Relaxed surfaces of Ca2SiAl3 (P6/mmm)

Miller indices refer to the conventional cell with roughly a = 8.6 Å, c = 4.4 Å. A slab's termination, or an adsorbate's site, needn't be the most stable one. Unless it was free, the lattice is the bulk crystal's, which may come from another functional.

A (0001) slab (18 Al, 12 Ca and 6 Si atoms), relaxed in r2SCAN with the first 12 atoms held:
36
Lattice="8.6215 0 0 -4.3108 7.4665 0 0 0 26.1269" pbc="T T F"
Ca 0 0 11.953
Ca 4.311 0 11.953
Ca -2.155 3.733 11.953
Ca 2.155 3.733 11.953
Al 2.196 1.268 14.174
Al 6.425 1.268 14.174
Al 0 2.536 14.174
Si 4.311 2.489 14.174
Al 4.311 4.93 14.174
Si 0 4.978 14.174
Al -2.114 6.198 14.174
Al 2.114 6.198 14.174
Ca 0 0 7.731
Ca 4.311 0 7.727
Ca -2.155 3.733 7.727
Ca 2.155 3.733 7.727
Si 4.311 2.489 9.643
Si 0 4.978 9.643
Al 2.192 1.266 9.748
Al 6.429 1.266 9.748
Al 0 2.531 9.748
Al 4.311 4.935 9.748
Al -2.119 6.201 9.748
Al 2.119 6.201 9.748
Ca 4.311 0 16.373
Ca -2.155 3.733 16.373
Ca 2.155 3.733 16.373
Ca 0 0 16.541
Si 4.311 2.489 18.247
Si 0 4.978 18.247
Al 2.235 1.29 18.511
Al 6.387 1.29 18.511
Al 0 2.581 18.511
Al 4.311 4.886 18.511
Al -2.076 6.176 18.511
Al 2.076 6.176 18.511

A (0001) slab (18 Al, 12 Ca and 6 Si atoms), relaxed in r2SCAN with the first 16 atoms held:
36
Lattice="8.6215 0 0 -4.3108 7.4665 0 0 0 28.3483" pbc="T T F"
Ca 0 0 11.953
Ca 4.311 0 11.953
Ca -2.155 3.733 11.953
Ca 2.155 3.733 11.953
Al 2.196 1.268 14.174
Al 6.425 1.268 14.174
Al 0 2.536 14.174
Si 4.311 2.489 14.174
Al 4.311 4.93 14.174
Si 0 4.978 14.174
Al -2.114 6.198 14.174
Al 2.114 6.198 14.174
Ca 0 0 16.396
Ca 4.311 0 16.396
Ca -2.155 3.733 16.396
Ca 2.155 3.733 16.396
Ca 0 0 7.771
Ca 4.311 0 7.791
Ca -2.155 3.733 7.791
Al 2.207 1.32 9.701
Si 4.357 2.462 9.702
Al 0.04 2.571 9.701
Al 4.271 4.896 9.701
Si -0.046 5.004 9.702
Al 2.104 6.147 9.701
Al 6.474 1.24 9.761
Al -2.164 6.227 9.761
Si 4.249 2.525 18.488
Si 0.062 4.942 18.488
Al 2.181 1.214 18.559
Al -0.039 2.496 18.559
Al 4.35 4.971 18.559
Al 2.13 6.253 18.559
Al 6.341 1.316 18.681
Al -2.031 6.15 18.681
Ca 2.155 3.733 20.343

A (20-21) slab (24 Al, 16 Ca and 8 Si atoms), relaxed in r2SCAN with the first 24 atoms held:
48
Lattice="8.6215 0 0 4.3108 11.6061 0 0 0 24.6197" pbc="T T F"
Al 4.311 1.93 10.368
Si 8.622 1.9 10.404
Al 6.425 7.688 10.423
Al 10.818 7.688 10.423
Ca 2.155 4.401 10.881
Ca 6.466 4.401 10.881
Ca 4.311 10.204 10.881
Ca 8.622 10.204 10.881
Al 2.114 1.114 11.339
Al 6.507 1.114 11.339
Si 4.311 6.902 11.357
Al 8.622 6.872 11.393
Al 4.311 5.332 13.226
Si 8.622 5.301 13.263
Al 6.425 11.089 13.281
Al 10.818 11.089 13.281
Ca 4.311 1.999 13.739
Ca 8.622 1.999 13.739
Ca 6.466 7.802 13.739
Ca 10.777 7.802 13.739
Al 2.114 4.516 14.197
Al 6.507 4.516 14.197
Si 4.311 10.304 14.215
Al 8.622 10.273 14.252
Al 2.211 4.604 7.686
Al 6.41 4.604 7.687
Si 4.311 10.38 7.741
Al 8.621 10.502 7.681
Ca 2.05 1.106 8.023
Ca 6.572 1.107 8.024
Ca 4.311 6.932 8.051
Ca 8.622 6.925 8.067
Si 4.311 3.592 8.505
Al 8.622 3.561 8.518
Al 6.417 9.433 8.468
Al 10.826 9.432 8.468
Al 4.31 8.643 16.101
Si 8.621 8.611 16.114
Al 2.106 2.771 16.152
Al 6.515 2.77 16.151
Ca 4.311 5.278 16.553
Ca 8.621 5.272 16.569
Ca 6.361 11.097 16.596
Ca 10.882 11.098 16.596
Al 4.311 1.701 16.939
Si 8.622 1.824 16.879
Al 6.522 7.599 16.933
Al 10.721 7.599 16.933

A (10-11) slab (18 Al, 12 Ca and 6 Si atoms), relaxed in r2SCAN with the first 12 atoms held:
36
Lattice="8.6215 0 0 4.3108 8.6883 0 0 0 25.8255" pbc="T T F"
Al 2.196 2.318 11.328
Al 6.425 2.318 11.328
Al 8.622 1.228 11.976
Si 4.311 1.269 11.952
Ca 4.311 4.544 12.589
Ca 8.622 4.544 12.589
Si 4.311 7.818 13.225
Al 8.622 7.859 13.201
Al 6.425 6.769 13.849
Al 10.818 6.769 13.849
Ca 2.155 1.335 14.498
Ca 6.466 1.335 14.498
Al 2.212 0.357 7.895
Al 6.41 0.357 7.895
Al 4.311 7.777 8.411
Si 8.622 8.01 8.521
Ca 4.311 2.431 8.776
Ca 8.622 2.361 8.766
Al 8.622 5.675 9.273
Si 4.311 5.583 9.518
Al 6.451 4.53 9.99
Al 10.792 4.53 9.99
Ca 6.474 7.699 10.772
Ca 10.769 7.699 10.772
Al 6.416 4.56 15.085
Al 10.827 4.56 15.085
Al 8.622 3.504 15.825
Si 4.311 3.584 15.919
Ca 4.311 6.804 16.317
Ca 8.622 6.775 16.381
Al 4.311 1.308 17.111
Si 8.622 1.298 17.085
Al 2.097 0.042 17.578
Al 6.525 0.042 17.578
Ca 2.136 3.29 17.99
Ca 6.486 3.29 17.99

A (10-12) slab (30 Al, 20 Ca and 10 Si atoms), relaxed in r2SCAN with the first 22 atoms held:
60
Lattice="8.6215 0 0 0 15.5798 0 0 0 26.3687" pbc="T T F"
Ca 0 9.69 11.407
Ca 4.311 9.69 11.407
Al 2.196 0.685 11.768
Al 6.425 0.685 11.768
Al 0 15.049 12.13
Si 4.311 15.095 12.116
Ca 2.155 6.112 12.471
Ca 6.466 6.112 12.471
Si 0 12.709 12.826
Al 4.311 12.755 12.813
Al 2.114 11.539 13.174
Al 6.507 11.539 13.174
Ca 0 2.534 13.536
Ca 4.311 2.534 13.536
Al 2.114 9.108 13.897
Al 6.507 9.108 13.897
Si 0 7.938 14.246
Al 4.311 7.893 14.259
Ca 2.155 14.535 14.6
Ca 6.466 14.535 14.6
Al 0 5.598 14.942
Si 4.311 5.553 14.955
Al 2.22 15.29 8.053
Al 6.401 15.29 8.053
Al 0 13.937 8.262
Si 4.311 14.092 8.347
Al 4.311 11.648 8.615
Si 0 11.57 8.904
Al 2.091 10.355 8.98
Al 6.531 10.355 8.98
Ca 0 1.447 9.298
Ca 4.311 1.513 9.346
Al 2.099 7.866 9.73
Al 6.523 7.866 9.73
Al 4.311 6.605 10.034
Si 0 6.802 10.299
Ca 2.17 13.227 10.441
Ca 6.451 13.227 10.441
Al 0 4.419 10.715
Si 4.311 4.317 10.881
Al 2.179 3.17 11.122
Al 6.443 3.17 11.122
Al 2.188 4.367 15.301
Al 6.433 4.367 15.301
Ca 4.311 10.93 15.617
Ca 0 10.977 15.564
Al 2.201 1.93 15.98
Al 6.42 1.93 15.98
Al 0 0.68 16.324
Si 4.311 0.766 16.51
Ca 2.159 7.307 16.499
Ca 6.462 7.307 16.499
Si 0 13.853 17.107
Al 4.311 13.859 17.135
Al 2.098 12.516 17.267
Al 6.524 12.516 17.267
Ca 0 3.704 17.582
Ca 4.311 3.719 17.56
Ca 2.119 15.563 18.469
Ca 6.502 15.563 18.469

A (0001) slab (36 Al, 24 Ca and 12 Si atoms), relaxed in r2SCAN:
72
Lattice="8.6215 0 0 0 14.9329 0 0 0 28.3483" pbc="T T F"
Ca 2.115 11.284 7.841
Ca 6.506 11.284 7.841
Ca 0 14.879 7.848
Ca 4.311 -0.001 7.875
Al 4.311 9.94 9.593
Al 2.174 1.33 9.716
Al 6.448 1.33 9.716
Al 0 2.622 9.669
Al 4.311 4.885 9.716
Al 2.092 6.135 9.695
Al 6.53 6.135 9.695
Al 2.093 8.689 9.7
Al 6.529 8.689 9.7
Si 0 9.956 9.689
Si 4.311 12.438 9.7
Si 4.311 2.46 9.835
Al 0 12.412 9.873
Al 2.197 13.708 9.878
Al 6.425 13.708 9.878
Si 0 4.998 10.061
Ca 4.311 7.438 11.878
Ca 0 7.457 11.933
Ca 2.202 11.164 11.95
Ca 6.42 11.164 11.95
Ca 0 0.039 12.007
Ca 4.311 0.072 12.003
Ca 2.164 3.724 11.973
Ca 6.457 3.724 11.973
Al 2.12 8.725 14.11
Al 6.501 8.725 14.11
Si 0 9.947 14.134
Al 0 12.386 14.128
Si 4.311 12.436 14.129
Al 2.2 13.656 14.109
Al 6.422 13.656 14.109
Al 2.19 1.259 14.238
Al 6.431 1.259 14.238
Al 0 2.525 14.175
Si 4.311 2.48 14.214
Al 4.311 4.92 14.22
Si 0 4.97 14.219
Al 2.111 6.189 14.24
Al 6.511 6.189 14.24
Al 4.311 9.992 14.173
Ca 0 7.538 16.345
Ca 4.311 7.505 16.341
Ca 2.109 3.698 16.399
Ca 6.513 3.698 16.399
Ca 2.146 11.191 16.375
Ca 6.475 11.191 16.375
Ca 4.311 14.923 16.415
Ca 0 14.904 16.471
Si 4.311 12.465 18.287
Al 4.311 4.946 18.476
Al 2.114 6.242 18.47
Al 6.507 6.242 18.47
Si 0 9.927 18.514
Al 2.218 1.222 18.648
Al 6.403 1.222 18.648
Si 0 4.972 18.649
Al 2.137 8.797 18.632
Al 6.485 8.797 18.632
Al 0 12.352 18.632
Si 4.311 2.489 18.659
Al 4.311 10.088 18.68
Al 2.219 13.601 18.653
Al 6.403 13.601 18.653
Al 0 2.474 18.756
Ca 2.195 3.817 20.507
Ca 6.426 3.817 20.507
Ca 4.311 7.413 20.5
Ca 0 7.466 20.473
